Relaxed structures: F-43m CuBr(110) on Fd-3m Si(110)

3 cells of CuBr(110) on 3 of Si(110), with [1-1-2] along [1-1-2]; the film is strained by −3.4% and −3.4% in the plane and +4.0% along its normal. The learned potential PET-MAD placed the film on the substrate, for up to three pairs of terminations. DFT then relaxed up to 6 Å on each side of the interface, with the rest of the substrate held and the rest of the film rigid, and the same atoms of each slab alone.

The interface (36 Br, 36 Cu, 6 H and 72 Si atoms), relaxed in r2SCAN+rVV10:
150
Lattice="3.8403 5.431 0 -7.6806 5.431 0 0 0 60.48" pbc="T T F"
H 0.008 2.223 6.654
H -5.749 4.58 6.654
H -1.909 4.58 6.654
H 1.932 4.58 6.654
H -3.832 7.654 6.654
H 0.008 7.654 6.654
Si 0.008 1.355 7.871
Si -5.753 5.451 7.87
Si -1.913 5.451 7.87
Si 1.927 5.451 7.87
Si -3.832 6.786 7.871
Si 0.008 6.786 7.871
Si -3.835 2.723 9.771
Si 0.006 2.723 9.771
Si -5.754 4.077 9.769
Si -1.914 4.077 9.769
Si 1.927 4.077 9.769
Si -3.835 8.154 9.771
Si 0.004 1.359 11.683
Si -5.758 5.435 11.684
Si -1.918 5.435 11.684
Si 1.922 5.435 11.684
Si -3.836 6.79 11.683
Si 0.004 6.79 11.683
Si -3.84 2.716 13.598
Si 0 2.716 13.598
Si -5.76 4.073 13.598
Si -1.92 4.073 13.598
Si 1.92 4.073 13.598
Si -3.84 8.146 13.598
Si 0 1.358 15.518
Si -5.76 5.431 15.518
Si -1.92 5.431 15.518
Si 1.92 5.431 15.518
Si -3.84 6.789 15.518
Si 0 6.789 15.518
Si -3.84 2.716 17.438
Si 0 2.716 17.438
Si -5.76 4.073 17.438
Si -1.92 4.073 17.438
Si 1.92 4.073 17.438
Si -3.84 8.146 17.438
Si 0 1.358 19.358
Si -5.76 5.431 19.358
Si -1.92 5.431 19.358
Si 1.92 5.431 19.358
Si -3.84 6.789 19.358
Si 0 6.789 19.358
Si -3.84 2.716 21.278
Si 0 2.716 21.278
Si -5.76 4.073 21.278
Si -1.92 4.073 21.278
Si 1.92 4.073 21.278
Si -3.84 8.146 21.278
Si 0 1.358 23.198
Si -5.76 5.431 23.198
Si -1.92 5.431 23.198
Si 1.92 5.431 23.198
Si -3.84 6.789 23.198
Si 0 6.789 23.198
Si 0.007 2.711 25.148
Si -1.916 4.057 25.107
Si 1.92 4.09 25.133
Si 0.003 8.137 25.13
Si -3.852 8.171 25.071
Si -1.925 9.506 25.127
Si -5.753 5.477 27.031
Si -1.97 5.469 26.976
Si 0.026 6.704 27.018
Si -3.855 6.851 26.975
Si -0.019 1.357 27.107
Si 1.959 5.352 27.127
Si -3.818 2.785 28.794
Si 0.032 2.971 28.849
Si -2.004 9.368 28.794
Si -1.971 4.205 28.95
Si -3.839 7.954 29.015
Si 2.057 4.092 29.152
Cu -2.748 6.204 29.999
Br -5.952 4.911 30.922
Br -0.163 7.073 30.861
Cu 1.979 5.26 31.04
Br -0.28 2.207 31.172
Cu -1.911 4.313 31.218
Cu -3.968 5.599 32.046
Cu 1.343 3.298 32.594
Br -4.131 7.809 32.932
Br 1.873 5.593 33.434
Br -2.584 4.218 33.46
Cu 0.403 7.483 33.632
Br -5.788 4.957 34.934
Br 0.328 2.839 35.083
Cu -3.378 8.491 35.1
Cu -0.269 0.361 35.195
Br -1.216 6.848 35.23
Cu -0.788 4.655 36.135
Cu 1.443 3.491 37.176
Br -2.934 3.982 37.177
Cu -4.958 5.301 37.176
Br 2.187 5.793 37.177
Cu 0.163 7.112 37.176
Br -4.214 7.603 37.177
Cu -0.478 0.776 39.245
Br 0.267 3.077 39.246
Cu -1.758 4.396 39.245
Br -6.134 4.887 39.246
Br -1.013 6.698 39.246
Cu -3.038 8.017 39.245
Cu 1.443 3.491 41.314
Br -2.934 3.982 41.315
Cu -4.958 5.301 41.314
Br 2.187 5.793 41.315
Cu 0.163 7.112 41.314
Br -4.214 7.603 41.315
Cu -0.478 0.776 43.383
Br 0.267 3.077 43.383
Cu -1.758 4.396 43.383
Br -6.134 4.887 43.383
Br -1.013 6.698 43.383
Cu -3.038 8.017 43.383
Cu 1.443 3.491 45.452
Br -2.934 3.982 45.452
Cu -4.958 5.301 45.452
Br 2.187 5.793 45.452
Cu 0.163 7.112 45.452
Br -4.214 7.603 45.452
Cu -0.478 0.776 47.521
Br 0.267 3.077 47.521
Cu -1.758 4.396 47.521
Br -6.134 4.887 47.521
Br -1.013 6.698 47.521
Cu -3.038 8.017 47.521
Br -3.122 3.918 49.423
Br 1.999 5.729 49.423
Br -4.402 7.539 49.423
Cu 1.34 3.457 49.882
Cu -5.061 5.267 49.882
Cu 0.06 7.077 49.882
Br -0.205 2.924 51.57
Br -6.605 4.734 51.57
Br -1.485 6.544 51.57
Cu -2.408 4.182 51.709
Cu 2.713 5.992 51.709
Cu -3.688 7.803 51.709
Cu 1.875 3.649 52.539
Cu -4.526 5.46 52.539
Cu 0.595 7.27 52.539
Br -3.301 3.859 53.867
Br 1.819 5.67 53.867
Br -4.582 7.48 53.867

The strained slab of F-43m CuBr(110) alone (36 Br and 36 Cu atoms), relaxed in r2SCAN+rVV10:
72
Lattice="3.8403 5.431 0 -7.6806 5.431 0 0 0 38.4" pbc="T T F"
Br -0.117 2.955 7.678
Br -6.537 4.755 7.681
Br -1.374 6.583 7.678
Cu -0.091 0.929 8.994
Cu -1.364 4.553 8.992
Cu -2.634 8.16 8.994
Cu 0.75 3.27 9.846
Cu -5.651 5.086 9.839
Cu -0.523 6.888 9.854
Br -3.431 3.828 9.978
Br 1.691 5.634 9.994
Br -4.71 7.446 9.978
Cu -1.859 4.363 11.635
Cu -0.582 0.733 11.656
Cu -3.156 7.976 11.658
Br 0.063 3.007 12.134
Br -6.331 4.814 12.13
Br -1.218 6.63 12.137
Cu 1.435 3.487 14.032
Br -2.941 3.978 14.032
Cu -4.966 5.298 14.032
Br 2.179 5.789 14.032
Cu 0.155 7.108 14.032
Br -4.222 7.599 14.032
Cu -0.485 0.772 16.101
Br 0.259 3.073 16.101
Cu -1.766 4.393 16.101
Br -6.142 4.884 16.101
Br -1.021 6.694 16.101
Cu -3.046 8.013 16.101
Cu 1.435 3.487 18.17
Br -2.941 3.978 18.17
Cu -4.966 5.298 18.17
Br 2.179 5.789 18.17
Cu 0.155 7.108 18.17
Br -4.222 7.599 18.17
Cu -0.485 0.772 20.238
Br 0.259 3.073 20.239
Cu -1.766 4.393 20.238
Br -6.142 4.884 20.239
Br -1.021 6.694 20.239
Cu -3.046 8.013 20.238
Cu 1.435 3.487 22.307
Br -2.941 3.978 22.308
Cu -4.966 5.298 22.307
Br 2.179 5.789 22.308
Cu 0.155 7.108 22.307
Br -4.222 7.599 22.308
Cu -0.485 0.772 24.376
Br 0.259 3.073 24.377
Cu -1.766 4.393 24.376
Br -6.142 4.884 24.377
Br -1.021 6.694 24.377
Cu -3.046 8.013 24.376
Br -3.13 3.914 26.279
Br 1.991 5.725 26.279
Br -4.41 7.535 26.279
Cu 1.332 3.453 26.737
Cu -5.069 5.263 26.737
Cu 0.052 7.073 26.737
Br -0.213 2.92 28.426
Br -6.613 4.73 28.426
Br -1.493 6.541 28.426
Cu -2.415 4.178 28.565
Cu 2.705 5.989 28.565
Cu -3.696 7.799 28.565
Cu 1.867 3.646 29.394
Cu -4.534 5.456 29.394
Cu 0.587 7.266 29.394
Br -3.309 3.855 30.722
Br 1.811 5.666 30.722
Br -4.589 7.476 30.722
